Relaxed structures from a DFT study of the (10-14)[1-210] symmetric tilt grain boundary in hcp Zr

They can include metastable forms and reference structures, such as a clean host or a free molecule. Learned potentials proposed many of the starting structures, and made any amorphous part.

One form of the boundary (Zr46), relaxed in r2SCAN:
{"group": "P2_1", "cell": {"a": 3.245, "b": 26.824, "c": 12.367, "beta": 90.0}, "sites": [["Zr", "2a", 0.0812, 0.7121, 0.3947], ["Zr", "2a", 0.087, 0.3754, 0.7423], ["Zr", "2a", 0.1614, 0.5416, 0.5558], ["Zr", "2a", 0.1915, 0.5646, 0.1979], ["Zr", "2a", 0.1994, 0.4392, 0.1532], ["Zr", "2a", 0.2004, 0.6262, 0.9695], ["Zr", "2a", 0.2013, 0.3855, 0.3714], ["Zr", "2a", 0.2097, 0.7355, 0.0176], ["Zr", "2a", 0.2252, 0.4912, 0.7763], ["Zr", "2a", 0.233, 0.6608, 0.6083], ["Zr", "2a", 0.238, 0.3321, 0.9694], ["Zr", "2a", 0.2488, 0.2669, 0.3802], ["Zr", "2a", 0.2733, 0.2065, 0.1866], ["Zr", "2a", 0.275, 0.8222, 0.8134], ["Zr", "2a", 0.2824, 0.9246, 0.064], ["Zr", "2a", 0.2825, 0.8239, 0.4507], ["Zr", "2a", 0.2884, 0.0897, 0.2365], ["Zr", "2a", 0.2975, 0.166, 0.8172], ["Zr", "2a", 0.3018, 0.9906, 0.6481], ["Zr", "2a", 0.3084, 0.0261, 0.002], ["Zr", "2a", 0.3458, 0.9396, 0.4277], ["Zr", "2a", 0.3485, 0.1105, 0.5976], ["Zr", "2a", 0.4822, 0.2769, 0.7642]]}

One form of the boundary (Zr46), relaxed in r2SCAN:
{"group": "P2_1", "cell": {"a": 3.245, "b": 26.822, "c": 12.367, "beta": 90.0}, "sites": [["Zr", "2a", 0.014, 0.378, 0.7611], ["Zr", "2a", 0.1531, 0.544, 0.5952], ["Zr", "2a", 0.1541, 0.7149, 0.4268], ["Zr", "2a", 0.1993, 0.6287, 0.0009], ["Zr", "2a", 0.2026, 0.6637, 0.6459], ["Zr", "2a", 0.2084, 0.4888, 0.8143], ["Zr", "2a", 0.2143, 0.5653, 0.2339], ["Zr", "2a", 0.2184, 0.8304, 0.4525], ["Zr", "2a", 0.2188, 0.7311, 0.0607], ["Zr", "2a", 0.2264, 0.8312, 0.816], ["Zr", "2a", 0.2282, 0.4477, 0.1846], ["Zr", "2a", 0.2503, 0.3872, 0.3775], ["Zr", "2a", 0.2589, 0.3241, 0.9654], ["Zr", "2a", 0.2662, 0.9938, 0.6111], ["Zr", "2a", 0.2731, 0.164, 0.7786], ["Zr", "2a", 0.2892, 0.9197, 0.0203], ["Zr", "2a", 0.294, 0.0284, 0.9712], ["Zr", "2a", 0.2957, 0.2143, 0.1551], ["Zr", "2a", 0.296, 0.269, 0.3706], ["Zr", "2a", 0.3033, 0.09, 0.1996], ["Zr", "2a", 0.3359, 0.1128, 0.5586], ["Zr", "2a", 0.4141, 0.2793, 0.7421], ["Zr", "2a", 0.417, 0.9425, 0.3978]]}

One form of the boundary (Zr44), relaxed in r2SCAN:
{"group": "P2_1", "cell": {"a": 3.245, "b": 25.731, "c": 12.367, "beta": 90.0}, "sites": [["Zr", "2a", 0.0226, 0.7771, 0.9053], ["Zr", "2a", 0.0269, 0.8271, 0.5127], ["Zr", "2a", 0.033, 0.1089, 0.948], ["Zr", "2a", 0.0357, 0.9366, 0.7798], ["Zr", "2a", 0.0403, 0.1283, 0.3165], ["Zr", "2a", 0.0475, 0.1895, 0.5262], ["Zr", "2a", 0.0477, 0.9488, 0.1347], ["Zr", "2a", 0.053, 0.0023, 0.3601], ["Zr", "2a", 0.1025, 0.8263, 0.1476], ["Zr", "2a", 0.1054, 0.0401, 0.7123], ["Zr", "2a", 0.2621, 0.2214, 0.8871], ["Zr", "2a", 0.3691, 0.6452, 0.2664], ["Zr", "2a", 0.4399, 0.5788, 0.4857], ["Zr", "2a", 0.4412, 0.3926, 0.6707], ["Zr", "2a", 0.4451, 0.382, 0.0349], ["Zr", "2a", 0.4464, 0.4482, 0.4436], ["Zr", "2a", 0.4482, 0.5061, 0.0633], ["Zr", "2a", 0.4578, 0.555, 0.8403], ["Zr", "2a", 0.4679, 0.6735, 0.8862], ["Zr", "2a", 0.4748, 0.7369, 0.668], ["Zr", "2a", 0.4778, 0.3435, 0.2732], ["Zr", "2a", 0.4945, 0.2681, 0.6688]]}

One form of the boundary (Zr44), relaxed in r2SCAN:
{"group": "P2_1", "cell": {"a": 3.245, "b": 25.731, "c": 12.367, "beta": 90.0}, "sites": [["Zr", "2a", 0.0249, 0.2237, 0.5944], ["Zr", "2a", 0.0281, 0.1736, 0.9872], ["Zr", "2a", 0.033, 0.8919, 0.5523], ["Zr", "2a", 0.0369, 0.0643, 0.7203], ["Zr", "2a", 0.0402, 0.8725, 0.1836], ["Zr", "2a", 0.0477, 0.8112, 0.9739], ["Zr", "2a", 0.0488, 0.0519, 0.3653], ["Zr", "2a", 0.0537, 0.9984, 0.1399], ["Zr", "2a", 0.1026, 0.1744, 0.3523], ["Zr", "2a", 0.1055, 0.9607, 0.7879], ["Zr", "2a", 0.2621, 0.7793, 0.6131], ["Zr", "2a", 0.3694, 0.3557, 0.2334], ["Zr", "2a", 0.4395, 0.4219, 0.0142], ["Zr", "2a", 0.4399, 0.6081, 0.8293], ["Zr", "2a", 0.4445, 0.6188, 0.4652], ["Zr", "2a", 0.4462, 0.5526, 0.0563], ["Zr", "2a", 0.4477, 0.4947, 0.4366], ["Zr", "2a", 0.4567, 0.4457, 0.6596], ["Zr", "2a", 0.4689, 0.3273, 0.6135], ["Zr", "2a", 0.4754, 0.2639, 0.8317], ["Zr", "2a", 0.4754, 0.6573, 0.227], ["Zr", "2a", 0.4941, 0.7326, 0.8312]]}

One form of the boundary (Zr50), relaxed in r2SCAN:
{"group": "P2_1", "cell": {"a": 3.245, "b": 29.181, "c": 12.367, "beta": 90.0}, "sites": [["Zr", "2a", 0.0028, 0.7349, 0.6294], ["Zr", "2a", 0.0124, 0.1722, 0.7793], ["Zr", "2a", 0.0322, 0.1169, 0.5852], ["Zr", "2a", 0.039, 0.8802, 0.8302], ["Zr", "2a", 0.04, 0.7834, 0.2324], ["Zr", "2a", 0.0461, 0.0047, 0.6331], ["Zr", "2a", 0.0481, 0.0827, 0.2186], ["Zr", "2a", 0.0482, 0.8311, 0.4526], ["Zr", "2a", 0.0529, 0.9501, 0.4094], ["Zr", "2a", 0.061, 0.9255, 0.0526], ["Zr", "2a", 0.0989, 0.0332, 0.9991], ["Zr", "2a", 0.1478, 0.7734, 0.8612], ["Zr", "2a", 0.2478, 0.1839, 0.1646], ["Zr", "2a", 0.325, 0.6253, 0.9955], ["Zr", "2a", 0.419, 0.3322, 0.9676], ["Zr", "2a", 0.4372, 0.4703, 0.1575], ["Zr", "2a", 0.4376, 0.4896, 0.7928], ["Zr", "2a", 0.4485, 0.4116, 0.3941], ["Zr", "2a", 0.4506, 0.6455, 0.6165], ["Zr", "2a", 0.4536, 0.3806, 0.7437], ["Zr", "2a", 0.4572, 0.5443, 0.5668], ["Zr", "2a", 0.4682, 0.574, 0.2123], ["Zr", "2a", 0.469, 0.3193, 0.3292], ["Zr", "2a", 0.4802, 0.2264, 0.9447], ["Zr", "2a", 0.4853, 0.2233, 0.5865]]}

One form of the boundary (Zr46), relaxed in r2SCAN:
{"group": "P2_1", "cell": {"a": 3.245, "b": 26.823, "c": 12.367, "beta": 90.0}, "sites": [["Zr", "2a", 0.0165, 0.8776, 0.2359], ["Zr", "2a", 0.152, 0.0439, 0.4022], ["Zr", "2a", 0.155, 0.2149, 0.5722], ["Zr", "2a", 0.194, 0.1284, 0.9979], ["Zr", "2a", 0.1992, 0.1638, 0.3518], ["Zr", "2a", 0.2045, 0.9884, 0.1827], ["Zr", "2a", 0.2126, 0.0647, 0.7634], ["Zr", "2a", 0.2173, 0.2299, 0.936], ["Zr", "2a", 0.2182, 0.3305, 0.5492], ["Zr", "2a", 0.2247, 0.3322, 0.1864], ["Zr", "2a", 0.2295, 0.9479, 0.8132], ["Zr", "2a", 0.2503, 0.8875, 0.6198], ["Zr", "2a", 0.2628, 0.8225, 0.0308], ["Zr", "2a", 0.2662, 0.4936, 0.3918], ["Zr", "2a", 0.2741, 0.6632, 0.2237], ["Zr", "2a", 0.2884, 0.419, 0.9825], ["Zr", "2a", 0.2975, 0.5282, 0.0307], ["Zr", "2a", 0.2981, 0.7689, 0.6287], ["Zr", "2a", 0.3001, 0.7152, 0.8468], ["Zr", "2a", 0.307, 0.5899, 0.8023], ["Zr", "2a", 0.3378, 0.6128, 0.4442], ["Zr", "2a", 0.4115, 0.779, 0.2579], ["Zr", "2a", 0.4189, 0.4423, 0.6053]]}

The cleaved cell (Zr44, net moment 1.8 μB), relaxed in r2SCAN:
44
Lattice="3.2451 0 0 0 12.3665 0 0 0 38.7306" pbc="T T F"
Zr 3.01 1.5 7.336
Zr 1.386 7.554 7.315
Zr 1.389 11.343 7.741
Zr 3.009 4.886 8.259
Zr 3.008 9.183 9.255
Zr 1.387 2.461 9.606
Zr 1.385 6.615 10.258
Zr 3.015 12.187 10.395
Zr 3.012 4.295 11.536
Zr 1.389 9.667 11.865
Zr 1.394 1.677 12.572
Zr 2.997 7.096 13
Zr 3.011 11.569 13.746
Zr 1.392 4.542 14.215
Zr 1.359 9.016 14.936
Zr 3.016 1.965 15.307
Zr 3.04 6.476 16.125
Zr 1.4 11.787 16.492
Zr 1.424 3.91 17.298
Zr 2.912 9.24 17.671
Zr 3.026 1.36 18.425
Zr 1.447 6.62 18.882
Zr 1.126 11.172 19.611
Zr 3.122 4.1 20.053
Zr 3.122 8.566 20.713
Zr 1.526 1.452 21.218
Zr 1.626 6.146 22.051
Zr 2.134 10.917 22.39
Zr 3.22 3.521 23.036
Zr 0.286 8.573 23.789
Zr 0.148 0.835 24.117
Zr 0.082 5.773 24.891
Zr 1.763 10.807 25.431
Zr 1.736 3.198 25.898
Zr 1.79 7.916 26.559
Zr 0.147 0.658 27.112
Zr 0.153 5.522 28.016
Zr 0.133 10.113 28.202
Zr 1.779 2.766 28.892
Zr 1.766 7.904 29.643
Zr 1.771 12.295 29.917
Zr 1.771 5.038 30.741
Zr 0.153 10.051 31.274
Zr 0.153 2.323 31.416

The cleaved cell (Zr44, net moment 1.8 μB), relaxed in r2SCAN:
44
Lattice="3.2451 0 0 0 12.3665 0 0 0 38.7306" pbc="T T F"
Zr 1.451 11.96 6.861
Zr 3.064 9.504 7.789
Zr 1.446 2.353 8.241
Zr 1.437 6.76 8.967
Zr 3.079 12.27 9.401
Zr 3.073 4.215 10.199
Zr 1.448 9.55 10.379
Zr 1.46 1.722 11.406
Zr 3.052 7.015 11.606
Zr 3.069 11.496 12.466
Zr 1.453 4.503 12.906
Zr 1.403 8.957 13.623
Zr 3.08 1.942 14.104
Zr 3.1 6.447 14.799
Zr 1.458 11.71 15.163
Zr 1.487 3.914 16.04
Zr 2.927 9.173 16.378
Zr 3.092 1.329 17.082
Zr 1.521 6.59 17.596
Zr 1.106 11.082 18.269
Zr 3.185 4.133 18.773
Zr 0.06 8.455 19.516
Zr 1.616 1.368 19.79
Zr 1.744 6.164 21.013
Zr 2.122 10.776 21.01
Zr 0.085 3.488 21.581
Zr 0.23 0.555 22.577
Zr 0.268 8.54 22.604
Zr 1.794 2.701 24.024
Zr 0.141 5.516 24.033
Zr 1.797 10.885 24.274
Zr 1.811 7.945 25.235
Zr 0.167 0.827 26.033
Zr 1.784 3.744 26.573
Zr 0.166 10.131 26.885
Zr 0.177 6.307 27.279
Zr 1.79 12.081 28.681
Zr 0.166 2.463 28.989
Zr 1.779 8.425 28.995
Zr 1.799 5.051 29.678
Zr 0.161 10.453 30.7
Zr 0.164 7.155 31.246
Zr 1.791 1.165 31.307
Zr 0.175 3.775 31.87

The cleaved cell (Zr44, net moment 2.3 μB), relaxed in r2SCAN under constraints:
44
Lattice="3.2451 0 0 0 12.3665 0 0 0 38.7306" pbc="T T F"
Zr 1.449 9.899 6.898
Zr 1.444 1.366 7.571
Zr 2.986 7.227 7.797
Zr 1.424 4.459 8.909
Zr 3.058 11.477 8.871
Zr 1.307 8.88 9.805
Zr 3.089 1.974 10.123
Zr 3.05 6.36 10.795
Zr 1.515 11.723 11.571
Zr 1.492 3.915 12.068
Zr 2.82 9.071 12.503
Zr 3.141 1.408 13.233
Zr 1.468 6.508 13.644
Zr 0.772 10.97 14.466
Zr 3.163 4.105 14.863
Zr 0.018 8.27 15.667
Zr 1.696 1.171 15.899
Zr 1.71 6.027 17.186
Zr 1.955 10.541 17.165
Zr 0.072 3.379 17.607
Zr 0.178 0.431 18.597
Zr 0.191 8.295 18.87
Zr 1.738 2.723 20.001
Zr 0.174 5.486 20.3
Zr 1.777 10.701 20.317
Zr 1.794 7.913 21.693
Zr 0.168 0.783 21.79
Zr 1.965 3.558 22.665
Zr 0.137 10.392 23.05
Zr 0.243 6.028 23.713
Zr 1.783 0.611 24.365
Zr 1.827 8.499 24.991
Zr 0.265 3.267 25.352
Zr 0.209 11.002 26.18
Zr 1.859 5.77 26.523
Zr 1.871 1.299 27.264
Zr 0.224 8.19 27.847
Zr 0.225 3.877 28.529
Zr 1.839 10.749 28.876
Zr 1.845 6.316 29.71
Zr 0.234 0.992 29.917
Zr 0.224 9.086 30.855
Zr 1.853 3.31 31.091
Zr 1.855 11.652 31.832

The cleaved cell (Zr44), relaxed in r2SCAN under constraints:
44
Lattice="3.2451 0 0 0 12.3665 0 0 0 38.7306" pbc="T T F"
Zr 3.04 9.395 6.535
Zr 1.398 6.938 7.431
Zr 3.102 12.134 7.916
Zr 3.061 4.151 8.555
Zr 1.463 9.694 9.085
Zr 1.455 1.608 9.844
Zr 3.021 6.944 10.013
Zr 3.03 11.5 11.12
Zr 1.438 4.387 11.195
Zr 1.311 8.919 12.129
Zr 3.107 1.907 12.556
Zr 3.05 6.36 13.135
Zr 1.515 11.723 13.912
Zr 1.492 3.915 14.409
Zr 2.82 9.071 14.844
Zr 3.141 1.408 15.573
Zr 1.468 6.508 15.985
Zr 0.772 10.97 16.807
Zr 3.163 4.105 17.204
Zr 0.018 8.27 18.007
Zr 1.696 1.171 18.24
Zr 1.71 6.027 19.527
Zr 1.955 10.541 19.505
Zr 0.072 3.379 19.948
Zr 0.178 0.431 20.937
Zr 0.191 8.295 21.211
Zr 1.738 2.723 22.342
Zr 0.174 5.486 22.641
Zr 1.777 10.701 22.657
Zr 1.794 7.913 24.034
Zr 0.168 0.783 24.131
Zr 1.965 3.558 25.006
Zr 0.137 10.392 25.39
Zr 0.246 6.036 26.036
Zr 1.784 0.528 26.715
Zr 1.822 8.489 27.396
Zr 0.256 3.182 27.625
Zr 0.202 10.985 28.745
Zr 1.859 5.683 28.754
Zr 1.861 1.36 29.663
Zr 0.209 8.185 30.049
Zr 0.227 3.846 30.755
Zr 1.82 10.954 31.324
Zr 0.215 1.066 32.195
